Relaxed surfaces of Ca7Pt3 (P63mc)

Miller indices refer to the conventional cell with roughly a = 10.2 Å, c = 6.4 Å. A slab's termination, or an adsorbate's site, needn't be the most stable one. Unless it was free, the lattice is the bulk crystal's, which may come from another functional.

A (10-10) slab with Ca12Pt2 beyond the crystal's formula (54 Ca and 20 Pt atoms), relaxed in r2SCAN:
74
Lattice="11.9943 0 0 4.9532 10.9238 0 0 0 31.0949" pbc="T T F"
Ca 9.737 3.503 7.445
Ca 5.273 4.82 7.885
Ca 10.38 8.112 7.885
Ca 8.067 0.132 8.027
Ca 13.496 3.632 8.027
Pt 7.25 2.992 8.807
Pt 11.229 5.557 8.807
Ca 4.927 1.306 9.011
Ca 13.724 6.976 9.011
Ca 11.921 0.113 9.499
Ca 8.448 5.503 9.813
Pt 3.32 4.607 9.964
Pt 11.381 9.803 9.964
Ca 4.992 7.313 10.949
Ca 8.225 9.398 10.949
Ca 8.577 1.95 11.04
Ca 11.629 3.917 11.04
Ca 5.747 3.961 11.489
Ca 10.967 7.326 11.489
Ca 2.441 2.033 11.611
Ca 14.088 9.54 11.611
Pt 5.548 10.001 12.035
Pt 9.135 4.436 12.365
Ca 5.941 0.083 12.58
Ca 14.418 5.548 12.58
Ca 11.183 1.258 13.428
Ca 7.671 6.707 13.402
Pt 4.982 5.697 13.805
Pt 9.702 8.739 13.805
Pt 8.479 0.191 13.944
Pt 13.271 3.28 13.944
Ca 4.26 8.497 14.405
Ca 7.45 10.553 14.405
Ca 7.8 2.998 14.509
Ca 10.996 5.058 14.509
Ca 4.07 3.064 14.865
Ca 12.476 8.483 14.865
Ca 5.822 0.329 16.231
Ca 14.244 5.758 16.231
Ca 5.973 5.806 16.58
Ca 9.193 7.881 16.58
Ca 9.596 0.235 16.705
Ca 12.771 2.281 16.705
Pt 3.046 0.479 17.208
Pt 6.675 3.004 17.225
Pt 11.455 6.085 17.225
Pt 15.254 8.348 17.208
Ca 9.443 3.958 17.696
Ca 5.89 9.47 17.683
Ca 4.139 2.787 18.52
Ca 12.7 8.305 18.52
Pt 7.346 7.211 18.728
Pt 10.859 1.762 19.059
Ca 7.368 1.347 19.488
Ca 12.678 4.769 19.488
Ca 3.988 6.699 19.601
Ca 9.2 10.058 19.601
Ca 6.806 4.694 20.014
Ca 9.862 6.664 20.014
Ca 1.507 1.196 20.211
Ca 15.236 10.045 20.211
Pt 4.626 1.594 21.138
Pt 13.586 7.369 21.138
Ca 6.688 8.233 21.29
Ca 10.157 2.85 21.58
Ca 3.164 4.038 22.089
Ca 11.964 9.71 22.089
Pt 5.496 5.71 22.277
Pt 9.478 8.277 22.277
Ca 6.304 2.856 23.042
Ca 11.743 6.362 23.042
Ca 3.532 7.537 23.228
Ca 8.625 10.82 23.228
Ca 7.991 6.211 23.626

A (10-10) slab with Ca14Pt2 beyond the crystal's formula (56 Ca and 20 Pt atoms), relaxed in r2SCAN:
76
Lattice="11.9943 0 0 4.9532 10.9238 0 0 0 34.6749" pbc="T T F"
Ca 4.212 8.735 7.389
Ca 13.743 6.082 9.023
Ca 5.668 6.059 9.534
Ca 9.353 7.519 9.674
Ca 14.479 10.887 9.81
Ca 12.111 2.775 9.868
Pt 15.487 8.139 9.962
Pt 11.366 5.71 10.615
Ca 5.971 9.444 10.727
Ca 8.976 4.098 10.852
Ca 4.136 2.766 11.281
Ca 12.715 8.173 11.52
Pt 7.299 6.895 11.676
Pt 10.433 1.637 11.862
Ca 3.983 6.746 12.476
Ca 12.862 4.732 12.788
Ca 9.336 10.164 12.821
Ca 7.533 1.222 12.862
Ca 9.872 6.694 13.194
Ca 1.271 1.297 13.313
Ca 6.569 4.654 13.5
Ca 15.161 10.07 13.454
Pt 4.91 1.941 13.859
Pt 13.624 7.229 14.071
Ca 6.691 8.214 14.331
Ca 10.181 2.881 14.426
Ca 3.432 4.121 15.157
Ca 12 9.387 15.226
Pt 9.271 8.491 15.478
Pt 12.806 2.927 15.613
Pt 8.993 0.634 15.746
Pt 5.646 6.004 15.91
Ca 3.53 0.357 16.157
Ca 12.106 5.72 16.201
Ca 6.697 2.403 16.308
Ca 15.329 7.748 16.319
Ca 8.433 5.833 16.64
Ca 11.805 0.323 16.673
Ca 9.953 2.977 18.044
Ca 6.474 8.459 18.002
Ca 10.209 8.443 18.341
Ca 1.836 3.021 18.404
Ca 13.407 10.563 18.461
Ca 4.985 5.026 18.559
Pt 10.855 5.63 18.81
Pt 2.468 0.193 18.914
Pt 15.676 8.786 19.067
Pt 7.19 3.155 19.208
Ca 5.186 1.129 19.489
Ca 13.549 6.805 19.497
Ca 11.919 0.144 20.273
Ca 8.429 5.479 20.337
Pt 11.456 9.69 20.596
Pt 2.949 4.538 20.824
Ca 11.767 4.149 21.169
Ca 8.22 9.461 21.245
Ca 4.981 7.563 21.331
Ca 8.568 1.968 21.505
Ca 2.51 1.859 21.874
Ca 5.62 3.877 21.893
Ca 14.041 9.371 21.873
Ca 10.905 7.342 22.16
Pt 5.887 10.304 22.835
Pt 9.396 4.403 22.993
Ca 10.981 10.904 23.153
Ca 14.483 5.591 23.392
Ca 11.29 1.713 23.844
Ca 7.633 6.666 23.948
Pt 8.831 0.2 24.062
Pt 9.861 8.372 24.698
Ca 16.14 9.225 24.803
Ca 7.782 10.426 24.888
Ca 8.014 2.777 25.015
Ca 10.854 5.537 25.117
Ca 12.457 9.106 25.643
Ca 9.036 7.95 27.278

A (10-10) slab with Ca16Pt2 beyond the crystal's formula (58 Ca and 20 Pt atoms), relaxed in r2SCAN:
78
Lattice="10.0815 0 0 0 12.9964 0 0 0 34.6749" pbc="T T F"
Ca 1.958 5.076 7.481
Ca 8.123 5.076 7.481
Ca 5.041 3.775 9.148
Ca 1.896 1.954 9.708
Ca 8.186 1.954 9.708
Ca 1.855 7.922 9.842
Ca 8.227 7.922 9.842
Pt 2.703 5.03 10.137
Pt 7.378 5.03 10.137
Ca 0 4.728 10.834
Ca 0 11.565 10.879
Ca 5.041 0.011 11.281
Ca 5.041 6.52 11.335
Pt 0 1.623 11.75
Pt 0 8.767 11.84
Ca 3.197 3.554 12.636
Ca 6.885 3.554 12.636
Ca 3.129 9.977 12.825
Ca 6.952 9.977 12.825
Ca 1.886 6.823 13.336
Ca 8.195 6.823 13.336
Ca 2.005 0.341 13.466
Ca 8.076 0.341 13.466
Pt 5.041 11.928 13.876
Pt 5.041 5.318 13.973
Ca 0 3.266 14.311
Ca 0 9.906 14.473
Ca 5.041 1.592 15.158
Ca 5.041 7.956 15.186
Pt 2.238 8.589 15.647
Pt 7.844 8.589 15.647
Pt 2.181 2.097 15.746
Pt 7.901 2.097 15.746
Ca 3.138 4.825 16.2
Ca 6.943 4.825 16.2
Ca 3.182 11.311 16.273
Ca 6.899 11.311 16.273
Ca 0 0.342 16.675
Ca 0 6.873 16.68
Ca 0 3.588 17.919
Ca 0 10.129 18.095
Ca 3.188 1.547 18.439
Ca 6.894 1.547 18.439
Ca 3.134 8.093 18.443
Ca 6.947 8.093 18.443
Pt 2.177 5.37 18.909
Pt 7.905 5.37 18.909
Pt 2.236 11.825 19.05
Pt 7.846 11.825 19.05
Ca 5.041 4.853 19.471
Ca 5.041 11.204 19.544
Ca 0 0.164 20.246
Ca 0 6.527 20.33
Pt 5.041 8.548 20.687
Pt 5.041 2.195 20.806
Ca 1.995 3.599 21.186
Ca 8.086 3.599 21.186
Ca 1.894 10.072 21.37
Ca 8.188 10.072 21.37
Ca 3.132 0.245 21.89
Ca 6.949 0.245 21.89
Ca 3.192 6.796 22.017
Ca 6.89 6.796 22.017
Pt 0 4.884 22.907
Pt 0 12.019 22.865
Ca 5.041 9.761 23.332
Ca 5.041 3.287 23.389
Ca 0 1.83 23.805
Ca 0 7.97 23.83
Pt 2.703 8.283 24.52
Pt 7.378 8.283 24.52
Ca 1.857 11.168 24.856
Ca 8.225 11.168 24.856
Ca 1.896 5.199 24.952
Ca 8.186 5.199 24.952
Ca 5.041 7.018 25.506
Ca 1.957 8.304 27.181
Ca 8.124 8.304 27.181

A (10-10) slab with Ca6 beyond the crystal's formula (20 Ca and 6 Pt atoms), relaxed in r2SCAN:
26
Lattice="6.4982 0 0 0 10.0815 0 0 0 26.6611" pbc="T T F"
Ca 6.345 0 7.358
Ca 3.033 1.797 8.787
Ca 3.033 8.285 8.787
Ca 6.283 3.019 9.503
Ca 6.283 7.063 9.503
Pt 1.087 0 9.825
Ca 3.014 5.041 10.425
Ca 5.014 0 11.16
Pt 4.32 2.797 11.52
Pt 4.32 7.285 11.52
Ca 1.689 1.868 12.292
Ca 1.689 8.213 12.292
Ca 5.972 5.041 12.597
Ca 2.723 5.041 14.065
Ca 4.938 1.868 14.369
Ca 4.938 8.213 14.369
Pt 1.071 2.797 15.141
Pt 1.071 7.285 15.141
Ca 1.765 0 15.501
Ca 6.263 5.041 16.236
Pt 4.336 0 16.836
Ca 3.034 3.019 17.158
Ca 3.034 7.063 17.158
Ca 6.282 1.797 17.874
Ca 6.282 8.285 17.874
Ca 3.095 0 19.303

A (10-10) slab with Ca6 beyond the crystal's formula (62 Ca and 24 Pt atoms), relaxed in r2SCAN:
86
Lattice="11.9943 0 0 4.9532 10.9238 0 0 0 34.6749" pbc="T T F"
Ca 10.685 5.101 7.651
Ca 4.369 8.761 7.651
Ca 12.521 8.487 8.214
Ca 5.485 0.795 9.174
Ca 14.261 5.788 9.248
Ca 0.981 1.923 9.555
Ca 6.317 5.362 9.555
Ca 9.324 0.604 9.841
Ca 9.027 8.143 9.841
Pt 11.416 6.316 9.973
Pt 14.955 8.597 9.973
Pt 3.071 0.253 10.611
Pt 6.975 2.769 10.611
Ca 9.481 4.125 10.853
Ca 5.755 9.454 10.853
Ca 4.175 2.826 11.47
Ca 12.623 8.329 11.636
Pt 11.13 1.819 11.777
Pt 7.174 7.001 11.777
Ca 12.64 4.667 12.321
Ca 3.957 6.801 12.321
Ca 7.338 1.217 12.947
Ca 9.289 10.205 12.947
Ca 1.555 1.299 13.279
Ca 6.649 4.582 13.279
Ca 9.805 6.769 13.317
Ca 15.208 10.251 13.317
Pt 13.522 6.935 14.013
Pt 4.76 1.92 14.112
Ca 10.28 2.795 14.383
Ca 6.636 8.178 14.383
Ca 3.277 4.22 15.02
Ca 12.017 9.269 15.296
Pt 8.932 0.609 15.642
Pt 9.184 8.503 15.642
Pt 12.815 2.722 15.761
Pt 5.656 5.839 15.761
Ca 12.094 5.589 16.176
Ca 15.337 7.679 16.176
Ca 3.458 0.42 16.301
Ca 6.664 2.486 16.301
Ca 11.712 0.174 16.649
Ca 8.432 5.791 16.649
Ca 10.013 2.955 18.026
Ca 6.601 8.487 18.026
Ca 1.805 3.056 18.419
Ca 4.945 5.08 18.419
Ca 10.24 8.416 18.467
Ca 13.527 10.535 18.467
Pt 10.927 5.572 18.816
Pt 15.834 8.735 18.816
Pt 2.558 0.227 19.13
Pt 7.211 3.226 19.13
Ca 5.331 1.033 19.488
Ca 13.478 7.002 19.529
Ca 11.93 0.021 20.295
Ca 8.481 5.529 20.295
Pt 2.965 4.705 20.571
Pt 11.794 9.614 20.635
Ca 11.792 4.086 21.331
Ca 4.836 7.333 21.331
Ca 8.533 2.075 21.43
Ca 8.013 9.471 21.43
Ca 2.578 2.029 21.757
Ca 5.561 3.952 21.757
Ca 10.876 7.396 22.344
Ca 14.194 9.534 22.344
Pt 9.393 4.583 22.898
Pt 5.374 9.724 22.898
Ca 5.92 0.12 23.024
Ca 14.396 5.579 23.207
Ca 11.05 1.277 23.825
Ca 7.701 6.85 23.825
Pt 13.309 2.998 24.081
Pt 5.2 5.503 24.081
Pt 8.239 0.435 24.678
Pt 9.629 9.062 24.678
Ca 7.563 3.361 24.845
Ca 7.243 10.885 24.845
Ca 11.222 4.668 25.122
Ca 4.541 8.093 25.122
Ca 12.486 8.541 25.413
Ca 3.707 3.553 25.528
Ca 5.793 0.317 26.438
Ca 9.636 0.577 27.013
Ca 8.922 7.848 27.013

A (10-10) slab with Ca18Pt2 beyond the crystal's formula (60 Ca and 20 Pt atoms), relaxed in r2SCAN:
80
Lattice="10.0815 0 0 0 12.9964 0 0 0 34.6749" pbc="T T F"
Ca 1.912 4.906 7.334
Ca 8.169 4.906 7.334
Ca 5.041 6.71 8.232
Ca 5.041 3.438 9.187
Ca 1.839 1.75 9.596
Ca 8.242 1.75 9.596
Ca 1.847 7.981 9.829
Ca 8.235 7.981 9.829
Pt 2.926 5.265 9.861
Pt 7.155 5.265 9.861
Ca 0 4.749 10.638
Ca 0 11.518 10.914
Ca 5.041 12.947 11.214
Ca 5.041 6.55 11.587
Pt 0 1.775 11.699
Pt 0 8.759 11.869
Ca 3.128 3.618 12.438
Ca 6.954 3.618 12.438
Ca 3.152 9.991 12.88
Ca 6.93 9.991 12.88
Ca 2.012 0.394 13.416
Ca 8.07 0.394 13.416
Ca 1.823 6.859 13.402
Ca 8.259 6.859 13.402
Pt 5.041 12.015 13.859
Pt 5.041 5.121 14.036
Ca 0 3.298 14.308
Ca 0 9.952 14.476
Ca 5.041 1.759 15.034
Ca 5.041 7.869 15.243
Pt 2.241 8.651 15.657
Pt 7.841 8.651 15.657
Pt 2.167 2.052 15.761
Pt 7.915 2.052 15.761
Ca 3.11 4.773 16.212
Ca 6.971 4.773 16.212
Ca 3.19 11.4 16.258
Ca 6.892 11.4 16.258
Ca 0 0.342 16.652
Ca 0 6.878 16.726
Ca 0 3.569 17.927
Ca 0 10.162 18.062
Ca 3.214 1.588 18.44
Ca 6.868 1.588 18.44
Ca 3.084 8.088 18.449
Ca 6.997 8.088 18.449
Pt 2.136 5.367 18.884
Pt 7.945 5.367 18.884
Pt 2.254 11.851 19.053
Pt 7.828 11.851 19.053
Ca 5.041 11.089 19.517
Ca 5.041 5.044 19.556
Ca 0 0.202 20.223
Ca 0 6.569 20.358
Pt 5.041 8.331 20.629
Pt 5.041 2.289 20.803
Ca 2.007 3.656 21.203
Ca 8.074 3.656 21.203
Ca 1.82 10.106 21.339
Ca 8.262 10.106 21.339
Ca 3.153 0.259 21.829
Ca 6.929 0.259 21.829
Ca 3.127 6.85 22.222
Ca 6.955 6.85 22.222
Pt 0 12.024 22.835
Pt 0 5.016 22.958
Ca 5.041 9.779 23.089
Ca 5.041 3.237 23.433
Ca 0 1.799 23.747
Ca 0 7.984 24.044
Pt 2.922 8.519 24.802
Pt 7.16 8.519 24.802
Ca 1.842 11.237 24.876
Ca 8.239 11.237 24.876
Ca 1.841 4.988 25.063
Ca 8.24 4.988 25.063
Ca 5.041 6.691 25.475
Ca 5.041 9.955 26.442
Ca 1.916 8.141 27.333
Ca 8.166 8.141 27.333

A (10-10) slab (28 Ca and 12 Pt atoms), relaxed in r2SCAN:
40
Lattice="6.4982 0 0 0 10.0815 0 0 0 31.0949" pbc="T T F"
Ca 2.32 0 7.606
Ca 5.017 3.079 7.965
Ca 5.017 7.003 7.965
Ca 1.806 5.041 8.837
Pt 1.099 2.273 8.871
Pt 1.099 7.809 8.871
Ca 6.221 0 9.824
Pt 4.485 5.041 10.001
Ca 2.973 1.91 10.947
Ca 2.973 8.172 10.947
Ca 6.239 3.15 11.471
Ca 6.239 6.931 11.471
Pt 1.2 0 12.322
Ca 3.187 5.041 12.59
Ca 4.975 0 13.412
Pt 4.458 2.839 13.871
Pt 4.458 7.242 13.871
Ca 1.689 1.913 14.464
Ca 1.689 8.169 14.464
Ca 6.162 5.041 14.843
Ca 2.913 5.041 16.251
Ca 4.938 1.913 16.631
Ca 4.938 8.169 16.631
Pt 1.208 2.839 17.224
Pt 1.208 7.242 17.224
Ca 1.726 0 17.683
Ca 6.436 5.041 18.505
Pt 4.449 0 18.773
Ca 2.99 3.15 19.624
Ca 2.99 6.931 19.624
Ca 6.222 1.91 20.148
Ca 6.222 8.172 20.148
Pt 1.236 5.041 21.094
Ca 2.972 0 21.271
Pt 4.348 2.273 22.224
Pt 4.348 7.809 22.224
Ca 5.056 5.041 22.258
Ca 1.768 3.079 23.13
Ca 1.768 7.003 23.13
Ca 5.569 0 23.489

A (10-10) slab with Ca13Pt beyond the crystal's formula (62 Ca and 22 Pt atoms), relaxed in r2SCAN:
84
Lattice="10.0815 0 0 0 12.9964 0 0 0 34.6749" pbc="T T F"
Ca 7.971 4.786 7.206
Ca 1.747 4.819 7.469
Ca 4.888 6.672 8.157
Ca 4.843 3.415 9.22
Ca 4.722 10.59 9.176
Ca 8.15 1.801 9.577
Ca 1.767 1.333 9.686
Ca 8.102 7.835 9.667
Pt 7.087 5.085 9.767
Pt 2.861 5.41 9.929
Ca 1.835 8.168 9.893
Ca 10.052 4.818 10.648
Pt 2.696 11.814 10.706
Ca 9.992 11.249 10.75
Ca 5.036 0.223 11.519
Ca 5.041 6.568 11.525
Pt 9.898 2.05 11.752
Pt 9.77 8.547 11.838
Ca 7.002 3.582 12.409
Ca 3.103 3.664 12.508
Ca 7.063 9.935 12.749
Ca 3.387 10.142 12.857
Ca 1.842 0.359 13.206
Ca 8.147 6.74 13.445
Ca 1.81 6.95 13.384
Ca 8.144 0.371 13.474
Pt 5.157 5.186 14.022
Pt 5.399 11.967 14.021
Ca 0.024 3.351 14.361
Ca 0.067 9.898 14.402
Ca 5.124 1.732 15.058
Ca 5.07 7.923 15.234
Pt 2.283 2.032 15.615
Pt 7.909 8.565 15.636
Pt 2.267 8.699 15.727
Pt 8.026 2.07 15.835
Ca 3.14 4.8 16.175
Ca 3.309 11.513 16.245
Ca 6.971 4.756 16.283
Ca 7.067 11.283 16.267
Ca 0.15 0.355 16.666
Ca 0.018 6.867 16.703
Ca 10.06 3.571 17.956
Ca 0.22 10.147 18.027
Ca 6.961 1.384 18.409
Ca 3.249 1.83 18.435
Ca 7.064 8.14 18.431
Ca 3.168 7.956 18.463
Pt 2.24 5.155 18.943
Pt 8.015 5.452 18.893
Pt 7.95 11.683 19.019
Pt 2.349 12.007 19.047
Ca 5.095 11.085 19.495
Ca 5.108 5.025 19.584
Ca 0.066 0.146 20.281
Ca 0.098 6.574 20.313
Pt 5.108 8.348 20.649
Pt 5.412 2.258 20.651
Ca 8.139 3.62 21.159
Ca 8.263 9.993 21.29
Ca 1.893 10.179 21.354
Ca 1.861 3.588 21.451
Ca 3.422 0.395 21.766
Ca 7.073 0.192 21.953
Ca 7.039 6.817 22.213
Ca 3.113 6.897 22.251
Pt 9.966 5.247 22.928
Pt 9.814 11.845 22.851
Ca 5.115 9.803 23.134
Ca 5.032 3.477 23.151
Ca 9.976 1.561 23.906
Pt 2.723 1.975 23.99
Ca 0.024 8.026 24.047
Pt 2.904 8.751 24.727
Ca 1.913 11.551 24.774
Pt 7.148 8.322 24.879
Ca 1.809 4.503 25.022
Ca 8.192 11.072 25.026
Ca 8.159 5.045 25.065
Ca 4.865 6.703 25.449
Ca 4.843 0.87 25.493
Ca 4.954 9.965 26.5
Ca 1.796 8.153 27.191
Ca 8.008 8.009 27.451

A (10-10) slab with Ca18Pt2 beyond the crystal's formula (60 Ca and 20 Pt atoms), relaxed in r2SCAN:
80
Lattice="11.9943 0 0 4.9532 10.9238 0 0 0 34.6749" pbc="T T F"
Ca 10.582 5.03 7.371
Ca 4.476 8.825 7.371
Ca 12.741 8.146 8.024
Ca 14.449 5.496 9.099
Ca 12.412 2.472 9.64
Ca 6.05 6.102 9.64
Pt 11.647 5.871 9.735
Pt 15.264 8.203 9.735
Ca 9.52 0.152 9.784
Ca 9.358 7.778 9.784
Ca 9.372 4.153 10.81
Ca 5.774 9.566 10.81
Ca 4.265 2.687 11.196
Ca 12.716 8.184 11.457
Pt 10.776 1.707 11.81
Pt 7.422 7.277 11.81
Ca 12.675 4.749 12.406
Ca 3.867 6.803 12.406
Ca 7.453 1.254 12.874
Ca 9.207 10.115 12.874
Ca 1.392 1.399 13.354
Ca 6.625 4.772 13.354
Ca 9.883 6.809 13.467
Ca 15.138 10.197 13.467
Pt 4.775 1.895 13.832
Pt 13.418 7.096 13.991
Ca 10.223 2.885 14.409
Ca 6.578 8.267 14.409
Ca 3.318 4.157 14.997
Ca 11.936 9.394 15.242
Pt 8.899 0.693 15.679
Pt 9.12 8.567 15.679
Pt 12.793 2.8 15.779
Pt 5.594 5.891 15.779
Ca 3.447 0.476 16.235
Ca 6.617 2.519 16.235
Ca 12.12 5.637 16.211
Ca 15.282 7.675 16.211
Ca 11.707 0.243 16.682
Ca 8.371 5.824 16.682
Ca 9.966 2.995 17.992
Ca 6.584 8.546 17.992
Ca 10.272 8.444 18.433
Ca 13.489 10.518 18.433
Ca 1.793 3.11 18.479
Ca 4.901 5.114 18.479
Pt 10.909 5.617 18.838
Pt 15.801 8.77 18.838
Pt 2.504 0.309 19.08
Pt 7.159 3.309 19.08
Ca 5.28 1.113 19.498
Ca 13.498 6.971 19.604
Ca 11.89 0.106 20.274
Ca 8.42 5.601 20.274
Pt 11.727 9.72 20.658
Pt 2.98 4.68 20.842
Ca 8.486 2.019 21.277
Ca 11.657 4.165 21.256
Ca 4.82 7.489 21.256
Ca 8.084 9.491 21.277
Ca 2.523 1.937 21.809
Ca 5.668 3.964 21.809
Ca 10.902 7.443 22.277
Ca 14.141 9.53 22.277
Pt 9.083 4.472 22.876
Pt 5.603 9.96 22.876
Ca 10.973 10.889 23.184
Ca 2.49 5.442 23.482
Ca 11.084 1.379 23.878
Ca 7.593 6.861 23.878
Pt 8.536 0.042 24.92
Ca 7.771 2.907 24.883
Pt 9.864 8.629 24.92
Ca 7.57 10.509 24.883
Ca 10.68 5.194 25.064
Ca 4.286 8.804 25.064
Ca 12.667 8.261 25.576
Ca 10.952 10.921 26.615
Ca 9.739 0.637 27.293
Ca 8.825 7.779 27.293

A (10-10) slab with Ca15Pt beyond the crystal's formula (64 Ca and 22 Pt atoms), relaxed in r2SCAN:
86
Lattice="10.0815 0 0 0 12.9964 0 0 0 34.6749" pbc="T T F"
Ca 2.066 4.711 7.221
Ca 8.304 4.908 7.471
Ca 8.243 11.334 7.616
Ca 5.125 6.692 8.124
Ca 5.204 3.441 9.197
Ca 4.923 10.437 9.238
Ca 1.897 1.674 9.568
Ca 1.828 7.827 9.631
Ca 8.305 1.389 9.773
Pt 2.954 5.12 9.766
Pt 7.182 5.446 9.929
Ca 8.137 8.29 9.901
Pt 7.358 11.555 10.21
Ca 10.08 4.785 10.641
Ca 0.094 11.306 10.836
Ca 5.139 0.187 11.433
Ca 4.982 6.601 11.494
Pt 0.187 2.005 11.783
Pt 0.244 8.583 11.87
Ca 3.094 3.579 12.384
Ca 6.955 3.706 12.477
Ca 3.052 9.94 12.776
Ca 6.779 10.191 12.759
Ca 8.248 0.422 13.331
Ca 1.898 6.76 13.429
Ca 8.237 6.959 13.357
Ca 2.007 0.371 13.464
Pt 4.938 5.208 13.998
Pt 4.806 11.982 13.973
Ca 0.005 3.365 14.364
Ca 10.039 9.901 14.435
Ca 5.024 1.74 15.052
Ca 5.036 7.944 15.202
Pt 2.2 8.58 15.644
Pt 7.877 2.072 15.708
Pt 7.839 8.667 15.725
Pt 2.118 2.068 15.811
Ca 6.947 4.825 16.175
Ca 6.832 11.455 16.235
Ca 3.128 4.774 16.255
Ca 3.098 11.305 16.264
Ca 10.013 0.343 16.682
Ca 10.056 6.864 16.706
Ca 0.023 3.573 17.938
Ca 9.947 10.137 18.033
Ca 3.164 1.466 18.421
Ca 3.066 8.111 18.425
Ca 6.862 1.727 18.455
Ca 6.925 8.047 18.473
Pt 7.907 5.287 18.893
Pt 2.12 5.405 18.892
Pt 2.176 11.75 19.011
Pt 7.792 11.94 19.022
Ca 5.021 11.153 19.526
Ca 5.028 5.018 19.576
Ca 10.046 0.15 20.256
Ca 10.05 6.616 20.299
Pt 4.808 2.253 20.699
Pt 4.949 8.413 20.67
Ca 2.009 3.619 21.178
Ca 8.246 3.676 21.305
Ca 1.849 10.012 21.285
Ca 8.2 10.194 21.362
Ca 3.05 0.201 21.933
Ca 6.775 0.445 21.905
Ca 6.941 6.942 22.222
Ca 3.071 6.811 22.252
Pt 0.223 11.849 22.822
Pt 0.163 5.233 22.88
Ca 5.142 3.434 23.235
Ca 4.949 9.831 23.176
Ca 0.078 1.578 23.839
Ca 10.06 8.006 24.04
Pt 7.341 1.781 24.484
Pt 7.161 8.71 24.737
Ca 8.107 11.559 24.784
Ca 8.291 4.616 24.903
Pt 2.925 8.354 24.892
Ca 1.895 4.914 25.082
Ca 1.794 11.066 25.057
Ca 4.895 0.7 25.456
Ca 5.189 6.692 25.47
Ca 5.094 9.941 26.545
Ca 8.226 1.579 27.076
Ca 8.281 8.173 27.198
Ca 2.046 7.936 27.441

A (10-10) slab with Ca6 beyond the crystal's formula (20 Ca and 6 Pt atoms), relaxed in r2SCAN:
26
Lattice="6.4982 0 0 0 10.0815 0 0 0 25.9441" pbc="T T F"
Ca 1.875 1.954 7.413
Ca 1.875 8.127 7.413
Ca 6.351 5.041 8.028
Ca 2.953 5.041 9.382
Ca 4.957 1.837 9.737
Ca 4.957 8.245 9.737
Pt 1.128 2.922 9.88
Pt 1.128 7.16 9.88
Ca 1.63 0 10.699
Ca 6.289 5.041 11.479
Pt 4.329 0 11.904
Ca 2.722 3.111 12.487
Ca 2.722 6.971 12.487
Ca 5.972 1.93 13.457
Ca 5.972 8.152 13.457
Pt 1.08 5.041 14.04
Ca 3.04 0 14.465
Ca 4.879 5.041 15.245
Pt 4.377 2.119 16.065
Pt 4.377 7.962 16.065
Ca 1.708 3.204 16.207
Ca 1.708 6.878 16.207
Ca 6.202 0 16.562
Ca 3.102 0 17.916
Ca 5.125 3.086 18.531
Ca 5.125 6.995 18.531

A (10-10) slab with Ca20Pt2 beyond the crystal's formula (62 Ca and 20 Pt atoms), relaxed in r2SCAN:
82
Lattice="10.0815 0 0 0 12.9964 0 0 0 34.6749" pbc="T T F"
Ca 1.915 4.748 7.305
Ca 8.166 4.748 7.305
Ca 5.041 6.6 8.115
Ca 5.041 3.346 9.164
Ca 5.041 10.39 9.219
Ca 1.886 1.614 9.653
Ca 8.196 1.614 9.653
Pt 2.919 5.158 9.822
Pt 7.163 5.158 9.822
Ca 1.864 7.895 9.751
Ca 8.218 7.895 9.751
Ca 0 4.669 10.604
Ca 0 11.424 10.842
Ca 5.041 0.231 11.506
Ca 5.041 6.606 11.468
Pt 0 1.78 11.72
Pt 0 8.708 11.823
Ca 3.145 3.652 12.46
Ca 6.937 3.652 12.46
Ca 3.157 10.06 12.744
Ca 6.925 10.06 12.744
Ca 1.845 6.887 13.372
Ca 8.237 6.887 13.372
Ca 1.949 0.415 13.48
Ca 8.132 0.415 13.48
Pt 5.041 5.265 13.988
Pt 5.041 11.963 13.984
Ca 0 3.36 14.302
Ca 0 9.933 14.441
Ca 5.041 1.737 15.1
Ca 5.041 7.983 15.182
Pt 2.221 8.626 15.671
Pt 7.861 8.626 15.671
Pt 2.145 2.138 15.776
Pt 7.937 2.138 15.776
Ca 3.125 4.858 16.195
Ca 6.957 4.858 16.195
Ca 3.181 11.356 16.265
Ca 6.901 11.356 16.265
Ca 0 0.366 16.704
Ca 0 6.889 16.723
Ca 0 3.607 17.889
Ca 0 10.151 18.045
Ca 3.188 1.578 18.434
Ca 6.894 1.578 18.434
Ca 3.117 8.139 18.458
Ca 6.965 8.139 18.458
Pt 2.135 5.422 18.873
Pt 7.947 5.422 18.873
Pt 2.224 11.845 19.03
Pt 7.858 11.845 19.03
Ca 5.041 4.997 19.517
Ca 5.041 11.224 19.562
Ca 0 0.182 20.27
Ca 0 6.626 20.341
Pt 5.041 2.224 20.691
Pt 5.041 8.492 20.681
Ca 1.941 3.674 21.161
Ca 8.141 3.674 21.161
Ca 1.848 10.133 21.346
Ca 8.234 10.133 21.346
Ca 3.157 0.327 21.965
Ca 6.925 0.327 21.965
Ca 3.139 6.89 22.196
Ca 6.943 6.89 22.196
Pt 0 5.047 22.93
Pt 0 11.958 22.881
Ca 5.041 3.495 23.156
Ca 5.041 9.84 23.208
Ca 0 1.685 23.838
Ca 0 7.92 24.064
Pt 2.916 8.409 24.84
Pt 7.165 8.409 24.84
Ca 1.865 11.15 24.948
Ca 8.217 11.15 24.948
Ca 1.885 4.862 25.001
Ca 8.196 4.862 25.001
Ca 5.041 0.664 25.472
Ca 5.041 6.597 25.497
Ca 5.041 9.85 26.559
Ca 1.917 7.987 27.358
Ca 8.164 7.987 27.358
